Relaxed structures: F-43m ZnS(110) on C2/m AlNbO4(110)

2 cells of ZnS(110) on 1 of AlNbO4(110), with [1-12] along [1-10]; the film is strained by +0.5% and −4.4% in the plane and +2.1% along its normal. The learned potential PET-MAD placed the film on the substrate, for up to three pairs of terminations. DFT then relaxed up to 6 Å on each side of the interface, with the rest of the substrate held and the rest of the film rigid, and the same atoms of each slab alone.

The interface (12 Al, 12 Nb, 48 O, 20 S and 20 Zn atoms), relaxed in r2SCAN+rVV10:
112
Lattice="6.338 0 0 1.8918 6.1866 0 0 0 53.76" pbc="T T F"
O 3.994 6.161 7.105
O 3.838 2.087 7.46
O 5.892 4.483 7.577
Al 3.798 0.165 7.749
O 5.606 0.463 7.863
Nb 5.616 2.739 8.027
O 1.046 2.178 8.476
Nb 2.882 6.098 8.559
O 2.7 4.307 8.813
Al 2.753 2.523 9.049
O 2.998 0.585 9.346
O 4.809 2.817 9.675
O 0.851 0.338 10.607
O 2.631 2.526 10.953
Al 2.703 0.57 11.204
O 4.781 4.952 11.459
Nb 4.639 3.178 11.594
O 4.465 0.881 11.736
O 6.318 2.6 12.116
Nb 6.158 0.302 12.285
O 1.577 4.705 12.413
Al 1.725 2.892 12.632
O 1.836 0.944 12.852
O 3.573 3.113 13.186
O 6.104 0.693 14.206
O 1.504 2.862 14.54
Al 1.615 0.914 14.76
O 3.654 5.287 14.979
Nb 3.519 3.504 15.107
O 3.36 1.206 15.276
O 5.206 2.94 15.686
Nb 5.046 0.642 15.855
O 6.803 5.045 15.983
Al 6.951 3.232 16.202
O 0.724 1.284 16.422
O 2.461 3.453 16.757
O 4.992 1.033 17.776
O 6.729 3.202 18.11
Al 0.502 1.254 18.33
O 2.542 5.627 18.549
Nb 2.407 3.844 18.677
O 2.247 1.546 18.846
O 4.093 3.28 19.256
Nb 3.934 0.982 19.425
O 5.691 5.386 19.553
Al 5.838 3.572 19.772
O 5.949 1.624 19.992
O 1.349 3.794 20.327
O 3.88 1.373 21.346
O 5.617 3.542 21.68
Al 5.728 1.595 21.901
O 7.768 5.967 22.119
Nb 1.295 4.184 22.247
O 1.135 1.878 22.386
O 2.982 3.611 22.842
Nb 2.813 1.31 22.952
O 4.565 5.719 23.118
Al 4.745 3.91 23.366
O 4.829 1.966 23.574
O 6.58 4.128 23.9
O 2.711 1.68 24.869
O 4.536 3.869 25.315
Al 4.687 1.919 25.473
O 4.785 0.127 25.67
Nb 6.553 4.524 25.894
O 6.435 2.235 25.965
Nb 1.817 1.693 26.504
O 1.935 3.972 26.45
O 3.617 6.117 26.839
Al 3.752 4.263 27.011
O 3.645 2.269 27.104
O 5.622 4.452 27.561
S 5.701 0.996 28.998
Zn 6.98 4.968 29.114
S 2.925 4.145 29.235
Zn 3.724 1.996 29.294
S 2.375 1.022 30.978
Zn 6.5 1.705 31.017
S 6.228 4.037 31.064
Zn 4.093 4.914 31.074
S 5.452 0.984 32.963
Zn 3.278 1.772 32.981
S 3.141 4.087 33.004
Zn 7.309 4.86 32.951
S 2.242 0.991 34.911
Zn 6.412 1.77 34.911
S 6.357 4.084 34.911
Zn 4.189 4.864 34.911
S 5.411 0.991 36.851
Zn 3.243 1.77 36.851
S 3.188 4.084 36.851
Zn 7.358 4.864 36.851
S 2.242 0.991 38.79
Zn 6.412 1.77 38.79
S 6.357 4.084 38.79
Zn 4.189 4.864 38.79
S 5.411 0.991 40.729
Zn 3.243 1.77 40.729
S 3.188 4.084 40.729
Zn 7.358 4.864 40.729
Zn 6.423 1.779 42.639
Zn 4.2 4.872 42.639
S 2.259 1.002 42.689
S 6.374 4.096 42.689
S 5.412 0.986 44.573
S 3.188 4.079 44.573
Zn 3.237 1.758 44.69
Zn 7.351 4.851 44.69
Zn 6.71 2.001 46.124
Zn 4.487 5.095 46.124
S 2.327 1.06 46.688
S 6.442 4.153 46.688

The strained slab of F-43m ZnS(110) alone (20 S and 20 Zn atoms), relaxed in r2SCAN+rVV10:
40
Lattice="6.338 0 0 1.8918 6.1866 0 0 0 32" pbc="T T F"
S 5.513 1.05 7.131
S 3.29 4.144 7.131
Zn 3.56 1.993 7.696
Zn 7.674 5.086 7.694
Zn 6.423 1.749 9.131
Zn 4.2 4.842 9.131
S 2.26 0.977 9.248
S 6.375 4.07 9.248
S 5.444 0.994 11.134
S 3.221 4.088 11.133
Zn 3.271 1.77 11.181
Zn 7.386 4.864 11.181
S 2.258 0.981 13.092
Zn 6.428 1.76 13.092
S 6.373 4.074 13.092
Zn 4.205 4.854 13.092
S 5.427 0.981 15.032
Zn 3.259 1.76 15.032
S 3.204 4.074 15.032
Zn 7.374 4.854 15.032
S 2.258 0.981 16.971
Zn 6.428 1.76 16.971
S 6.373 4.074 16.971
Zn 4.205 4.854 16.971
S 5.427 0.981 18.911
Zn 3.259 1.76 18.91
S 3.204 4.074 18.911
Zn 7.374 4.854 18.91
Zn 6.439 1.769 20.82
Zn 4.216 4.862 20.82
S 2.275 0.992 20.871
S 6.39 4.086 20.871
S 5.427 0.976 22.754
S 3.204 4.069 22.754
Zn 3.252 1.748 22.871
Zn 7.367 4.841 22.871
Zn 6.726 1.991 24.305
Zn 4.503 5.085 24.305
S 2.343 1.05 24.869
S 6.458 4.143 24.869
